Relaxed structures: Zn0.1875Cd0.8125Se/Zn0.375Cd0.25Mg0.375S0.0625Se0.875Te0.0625 on InP(001)

Each layer is strained to the substrate's lattice, and an alloy is one quasirandom cell.

Bulk Zn0.375Cd0.25Mg0.375S0.0625Se0.875Te0.0625, strained in its (001) plane (4 Cd, 6 Mg, 1 S, 14 Se, 1 Te and 6 Zn atoms), relaxed in r2SCAN+rVV10:
32
Lattice="8.3226 0 0 0 8.3226 0 0 0 11.7446" pbc="T T T"
Zn 4.192 0.036 0.708
Zn 8.29 0.054 0.706
Cd 4.188 4.146 0.695
Cd 8.277 4.122 0.685
Se 2.075 0.016 2.013
Se 6.242 0.137 2.106
Se 2.066 4.16 2.246
Se 6.237 4.012 2.339
Mg 1.957 6.312 3.562
Cd 6.316 6.309 3.625
Cd 2.141 2.002 3.759
Zn 6.184 1.997 3.752
S 4.284 1.992 5.177
Se 8.212 2.007 5.168
Se 0.051 6.303 5.265
Te 4.101 6.277 5.252
Zn 8.293 0.031 6.616
Zn 4.196 0.148 6.633
Mg 8.314 4.117 6.644
Mg 4.204 3.932 6.69
Se 2.075 0.073 7.94
Se 6.247 0.071 8.024
Se 2.085 4.16 8.123
Se 6.266 4.083 8.199
Mg 2.079 2.049 9.534
Zn 6.26 2.012 9.534
Mg 2.083 6.345 9.495
Mg 6.238 6.295 9.529
Se 4.229 1.971 10.935
Se 8.267 1.965 10.932
Se 4.163 6.37 11.01
Se 8.317 6.369 11.017

A superlattice of the two layers (28 Cd, 7 Mg, 2 S, 44 Se, 2 Te and 13 Zn atoms), relaxed in r2SCAN:
96
Lattice="8.3226 0 0 0 8.3226 0 0 0 36.2808" pbc="T T T"
Cd 8.321 4.141 0.705
Zn 8.306 0.031 0.783
Cd 4.199 3.993 0.819
Cd 4.187 0.147 0.897
Se 6.397 0.021 2.313
Se 1.936 0.054 2.275
Se 2.056 4.112 2.344
Se 6.299 4.134 2.38
Cd 2.01 6.262 3.86
Cd 6.322 6.258 3.919
Cd 1.973 2.063 3.975
Cd 6.358 2.059 3.976
Se 4.165 2.073 5.415
Se 4.151 6.249 5.386
Se 0.022 6.243 5.626
Se 0.005 2.08 5.712
Zn 0.008 4.188 7.006
Cd 4.163 4.169 6.992
Zn 0.009 8.297 7.004
Cd 4.163 8.313 6.997
Se 6.358 8.316 8.447
Se 1.969 4.165 8.465
Se 6.362 4.167 8.459
Se 1.974 8.317 8.453
Cd 2.005 2.073 10.062
Cd 6.32 2.073 10.059
Cd 2.005 6.249 10.067
Cd 6.318 6.249 10.065
Se 4.161 2.107 11.565
Se 4.161 6.217 11.56
Se 0.001 1.988 11.774
Se -0.001 6.33 11.77
Cd 4.152 8.319 13.129
Cd 4.152 4.168 13.203
Zn 8.321 8.316 13.198
Cd 0.001 4.162 13.266
Se 1.984 8.296 14.632
Se 6.328 8.313 14.617
Se 2.099 4.19 14.849
Se 6.216 4.173 14.833
Cd 2.077 2.005 16.297
Cd 6.232 2.004 16.306
Cd 6.253 6.322 16.341
Cd 2.051 6.325 16.393
Se 4.151 1.961 17.909
Se 8.319 1.966 17.892
Se 4.176 6.375 17.959
Se 8.288 6.356 18.008
Zn 4.173 0.028 19.397
Zn 8.296 0.058 19.404
Cd 8.293 4.108 19.403
Cd 4.17 4.152 19.38
Se 2.069 8.321 20.716
Se 6.234 0.142 20.781
Se 6.226 4 21.012
Se 2.072 4.177 20.958
Mg 1.95 6.322 22.282
Cd 6.311 6.305 22.288
Cd 2.132 2 22.439
Zn 6.171 1.994 22.436
Se 8.204 2.011 23.845
S 4.274 1.99 23.854
Se 0.033 6.307 23.944
Te 4.109 6.274 23.927
Zn 8.295 0.036 25.294
Zn 4.192 0.145 25.303
Mg 8.298 4.127 25.306
Mg 4.196 3.931 25.351
Se 2.079 0.058 26.609
Se 6.243 0.07 26.681
Se 2.076 4.147 26.764
Se 6.255 4.084 26.843
Mg 2.091 6.314 28.14
Mg 2.083 2.047 28.179
Zn 6.257 2.015 28.175
Mg 6.231 6.29 28.158
Se 8.271 1.96 29.549
Se 4.228 1.978 29.568
Se 4.168 6.355 29.638
Se 8.314 6.366 29.621
Cd 8.287 4.123 31.024
Zn 4.193 0.03 31.062
Zn 8.291 0.046 31.058
Cd 4.202 4.144 31.088
Se 2.075 0.021 32.356
Se 6.245 0.139 32.452
Se 2.055 4.169 32.602
Se 6.273 4.014 32.699
Mg 1.926 6.328 33.896
Cd 6.332 6.314 33.97
Cd 2.144 2.008 34.105
Zn 6.207 1.997 34.106
Se 8.225 1.939 35.532
S 4.298 2.039 35.467
Te 4.079 6.262 35.539
Se 0.058 6.387 35.608
